Relaxed surfaces of CrB (I41/amd)

Miller indices refer to the conventional cell with roughly a = 2.9 Å, c = 15.5 Å. A slab's termination, or an adsorbate's site, needn't be the most stable one. Unless it was free, the lattice is the bulk crystal's, which may come from another functional.

A (112) slab (24 B and 24 Cr atoms), relaxed in PBEsol:
48
Lattice="4.091 0 0 0 8.0333 0 0 0 24.8997" pbc="T T F"
B 3.556 0.723 7.161
B 2.58 4.74 7.161
Cr 1.539 1.28 7.495
Cr 0.506 5.297 7.495
B 1.529 3.451 7.602
B 0.517 7.468 7.602
Cr 3.57 2.814 7.757
Cr 2.566 6.831 7.757
B 1.511 0.074 9.114
B 0.534 4.091 9.114
Cr 3.59 0.705 9.329
Cr 2.546 4.722 9.329
Cr 1.555 2.265 9.63
Cr 0.49 6.281 9.63
B 3.594 2.87 9.841
B 2.542 6.886 9.841
B 2.565 3.585 11.096
B 3.571 7.602 11.096
Cr 1.525 0.171 11.247
Cr 0.52 4.188 11.247
Cr 3.574 1.743 11.671
Cr 2.562 5.76 11.671
B 1.53 2.346 11.822
B 0.515 6.362 11.822
B 0.515 3.084 13.078
B 1.53 7.1 13.078
Cr 2.562 3.686 13.228
Cr 3.574 7.703 13.228
Cr 1.525 1.241 13.653
Cr 0.52 5.258 13.653
B 3.571 1.844 13.804
B 2.565 5.861 13.804
B 2.542 2.559 15.058
B 3.594 6.576 15.058
Cr 0.49 3.165 15.27
Cr 1.555 7.181 15.27
Cr 3.59 0.708 15.57
Cr 2.546 4.724 15.57
B 1.511 1.339 15.785
B 0.534 5.355 15.785
Cr 2.566 2.615 17.142
Cr 3.57 6.631 17.142
B 0.517 1.978 17.297
B 1.529 5.995 17.297
Cr 1.539 0.132 17.405
Cr 0.506 4.149 17.405
B 3.556 0.689 17.738
B 2.58 4.706 17.738

A (110) slab (20 B and 20 Cr atoms), relaxed in PBEsol:
40
Lattice="4.091 0 0 -2.0455 7.7685 0 0 0 23.4846" pbc="T T F"
B 2.573 4.425 7.128
B 0.495 7.228 7.128
Cr 0.509 5.084 7.309
Cr -1.532 6.569 7.309
B 3.586 0.574 7.92
B 1.528 3.31 7.92
Cr 1.543 1.108 8.224
Cr -0.52 2.776 8.224
B 0.544 4.351 9.199
Cr 2.552 5.053 9.209
Cr 0.516 6.6 9.209
B -1.567 7.302 9.199
B 1.531 0.513 10.203
Cr 3.566 1.13 10.194
Cr 1.548 2.754 10.194
B -0.508 3.371 10.203
B 2.564 4.395 11.245
Cr 0.514 5.022 11.229
Cr -1.537 6.631 11.229
B 0.504 7.258 11.245
B 3.587 0.511 12.24
B 1.527 3.374 12.24
Cr 1.537 1.138 12.255
Cr -0.514 2.746 12.255
B 0.508 4.397 13.281
Cr 2.543 5.014 13.291
Cr 0.525 6.639 13.291
B -1.531 7.255 13.281
B 1.567 0.467 14.286
Cr 3.575 1.169 14.276
Cr 1.539 2.716 14.276
B -0.544 3.418 14.286
Cr 0.52 4.992 15.26
Cr -1.543 6.66 15.26
B 2.563 4.458 15.565
B 0.505 7.194 15.565
Cr 1.532 1.2 16.176
Cr -0.509 2.685 16.176
B 3.596 0.541 16.357
B 1.518 3.343 16.357

A (001) slab (8 B and 8 Cr atoms), relaxed in PBEsol:
16
Lattice="2.8927 0 0 0 2.8927 0 0 0 28.187" pbc="T T F"
Cr 0 0.723 7.244
B 1.446 2.17 7.698
B 0 2.17 8.749
Cr 1.446 0.723 9.412
Cr 0 2.17 11.011
B 1.446 0.723 11.641
B 1.446 2.17 12.659
Cr 0 0.723 13.277
Cr 1.446 2.17 14.91
B 0 0.723 15.528
B 1.446 0.723 16.546
Cr 0 2.17 17.176
Cr 1.446 0.723 18.775
B 0 2.17 19.438
B 0 0.723 20.489
Cr 1.446 2.17 20.943

A (114) slab (24 B and 24 Cr atoms), relaxed in PBEsol:
48
Lattice="4.091 0 0 2.0455 8.7799 0 0 0 24.6641" pbc="T T F"
B 3.569 0.768 7.181
Cr 4.629 7.63 7.417
B 2.543 8.208 7.49
Cr 1.564 1.24 7.637
B 2.574 4.663 8.021
Cr 3.557 2.682 8.232
B 1.515 3.334 8.228
Cr 4.579 5.158 8.464
Cr 2.536 6.579 9.008
B 3.551 8.493 8.974
Cr 3.591 0.285 9.301
B 4.59 7.144 9.391
B 4.623 3.646 9.833
Cr 1.545 1.739 9.956
Cr 2.547 4.197 10.168
B 3.594 2.281 10.278
B 5.627 7.551 10.756
Cr 4.607 5.619 10.898
Cr 3.576 8.109 11.056
B 2.562 6.182 11.164
B 2.568 2.697 11.659
Cr 3.58 0.77 11.811
Cr 4.614 3.245 11.956
B 1.534 1.321 12.096
B 3.58 6.606 12.568
Cr 2.569 4.683 12.708
Cr 5.625 7.158 12.853
B 4.613 5.231 13.005
B 0.516 1.746 13.5
Cr 3.576 8.599 13.608
Cr 2.562 2.309 13.766
B 3.581 0.377 13.908
B 1.549 5.647 14.386
Cr 4.592 3.731 14.496
Cr 3.591 6.189 14.708
B 2.578 4.282 14.831
B 2.544 0.784 15.273
Cr 5.636 7.643 15.363
Cr 0.49 1.349 15.656
B 3.551 8.215 15.69
Cr 2.533 2.77 16.2
B 3.56 4.594 16.436
Cr 1.511 5.246 16.432
B 4.62 3.265 16.643
Cr 3.61 6.688 17.027
Cr 2.583 0.297 17.247
B 2.543 8.5 17.174
B 5.614 7.159 17.483
